Relaxed structures from a DFT study of these cases:
- the reaction Ru(tmm)(CO)3 → Ru(tmm)(CO)2* + CO* (Ru(tmm)(CO)3 = tricarbonyl(trimethylenemethane)ruthenium) at a full inhibitor layer of aniline (bound by aniline → C6H6N* + ½ H2; 1.9 per nm²), less one molecule per cell, on bare Ru(0001)
- tricarbonyl(trimethylenemethane)ruthenium adsorbed on a full inhibitor layer of aniline (bound by aniline → C6H6N* + ½ H2; 1.9 per nm²), less one molecule per cell, on bare Ru(0001)
- the reaction Ru(tmm)(CO)3 → Ru(tmm)(CO)2* + CO* (Ru(tmm)(CO)3 = tricarbonyl(trimethylenemethane)ruthenium) at a full inhibitor layer of aniline (bound by aniline → C6H6N* + ½ H2; 1.9 per nm²) on bare Ru(0001)
- tricarbonyl(trimethylenemethane)ruthenium adsorbed on a full inhibitor layer of aniline (bound by aniline → C6H6N* + ½ H2; 1.9 per nm²) on bare Ru(0001)

They can include metastable forms and reference structures, such as a clean host or a free molecule. Learned potentials proposed many of the starting structures, and made any amorphous part.

A slab (C19H18N2O3Ru101), relaxed in r2SCAN+rVV10 with the first 50 atoms held:
143
Lattice="13.485 0 0 -6.7425 11.6784 0 0 0 25" pbc="T T F"
Ru 0 1.557 6
Ru 2.697 1.557 6
Ru 5.394 1.557 6
Ru 8.091 1.557 6
Ru 10.788 1.557 6
Ru -1.349 3.893 6
Ru 1.348 3.893 6
Ru 4.045 3.893 6
Ru 6.742 3.893 6
Ru 9.439 3.893 6
Ru -2.697 6.229 6
Ru 0 6.229 6
Ru 2.697 6.229 6
Ru 5.394 6.229 6
Ru 8.091 6.229 6
Ru -4.046 8.564 6
Ru -1.349 8.564 6
Ru 1.348 8.564 6
Ru 4.045 8.564 6
Ru 6.742 8.564 6
Ru -5.394 10.9 6
Ru -2.697 10.9 6
Ru 0 10.9 6
Ru 2.697 10.9 6
Ru 5.394 10.9 6
Ru 1.348 0.779 8.126
Ru 4.045 0.779 8.126
Ru 6.742 0.779 8.126
Ru 9.439 0.779 8.126
Ru 12.136 0.779 8.126
Ru 0 3.114 8.126
Ru 2.697 3.114 8.126
Ru 5.394 3.114 8.126
Ru 8.091 3.114 8.126
Ru 10.788 3.114 8.126
Ru -1.349 5.45 8.126
Ru 1.348 5.45 8.126
Ru 4.045 5.45 8.126
Ru 6.742 5.45 8.126
Ru 9.439 5.45 8.126
Ru -2.697 7.786 8.126
Ru 0 7.786 8.126
Ru 2.697 7.786 8.126
Ru 5.394 7.786 8.126
Ru 8.091 7.786 8.126
Ru -4.046 10.121 8.126
Ru -1.349 10.121 8.126
Ru 1.348 10.121 8.126
Ru 4.045 10.121 8.126
Ru 6.742 10.121 8.126
Ru 0.003 1.544 10.234
Ru 2.69 1.564 10.245
Ru 10.798 1.558 10.247
Ru -1.349 3.893 10.225
Ru 1.363 3.911 10.217
Ru 4.058 3.894 10.249
Ru 9.445 3.902 10.207
Ru 5.396 6.229 10.223
Ru 1.349 8.569 10.25
Ru -2.694 10.899 10.225
Ru 2.71 10.913 10.249
Ru 5.4 10.9 10.242
Ru 5.398 1.551 10.259
Ru 8.087 1.554 10.26
Ru 6.74 3.886 10.251
Ru -2.699 6.234 10.276
Ru 0.01 6.232 10.259
Ru 2.697 6.242 10.267
Ru 8.089 6.238 10.278
Ru -4.044 8.563 10.26
Ru -1.347 8.558 10.254
Ru 4.042 8.567 10.251
Ru 6.743 8.564 10.26
Ru -5.398 10.912 10.258
Ru -0.008 10.905 10.26
Ru 1.358 0.812 12.3
Ru 4.027 0.822 12.32
Ru 9.436 0.752 12.279
Ru 0.014 3.103 12.312
Ru 2.698 3.121 12.255
Ru 5.39 3.111 12.29
Ru 8.135 3.109 12.286
Ru 4.035 5.439 12.331
Ru 6.753 5.416 12.331
Ru 9.474 5.432 12.318
Ru -1.351 5.495 12.288
Ru 1.347 5.459 12.327
Ru -2.658 7.745 12.306
Ru 0.026 7.773 12.291
Ru 2.656 7.837 12.31
Ru 5.381 7.808 12.313
Ru -4.057 10.13 12.32
Ru -1.323 10.084 12.337
Ru 1.401 10.111 12.285
Ru 6.758 10.131 12.343
Ru 6.771 0.789 12.353
Ru 12.144 0.859 12.426
Ru 10.778 3.099 12.38
Ru 8.098 7.797 12.361
Ru 4.006 10.14 12.355
C 5.361 11.011 13.743
C 9.558 3.754 14.06
C 0.299 4.01 14.146
H 8.521 3.295 14.211
H 9.435 4.877 14.215
C 2.946 0.029 14.418
C 5.444 0.042 14.44
C 5.454 4.812 14.431
C 4.221 6.931 14.413
C 6.709 6.97 14.437
C 5.448 7.677 14.446
C -2.576 9.579 14.442
C 4.181 0.758 14.454
N 6.596 0.772 14.481
C 4.197 5.5 14.48
C 6.7 5.522 14.48
N 7.867 7.695 14.48
C -3.829 10.276 14.474
C -1.319 10.268 14.486
Ru -1.137 2.722 14.561
O 1.041 4.878 14.559
H 2.037 0.562 14.703
H 5.479 3.756 14.708
H 3.305 7.463 14.684
H -2.578 8.52 14.709
H 7.376 0.186 14.777
H 8.637 7.092 14.772
H 4.191 1.758 14.873
H 3.326 5.003 14.888
H 7.551 5.029 14.932
H 5.448 8.676 14.865
H -4.704 9.767 14.866
H -0.447 9.76 14.889
O 5.447 10.782 14.919
H 9.912 1.194 15.029
C 10.377 3.304 15.227
H -2.111 5.207 15.521
C 10.48 1.938 15.582
C -0.147 1.877 15.892
C -2.161 4.173 15.852
H 10.747 1.672 16.596
O 0.506 1.332 16.673
H -1.898 4 16.888
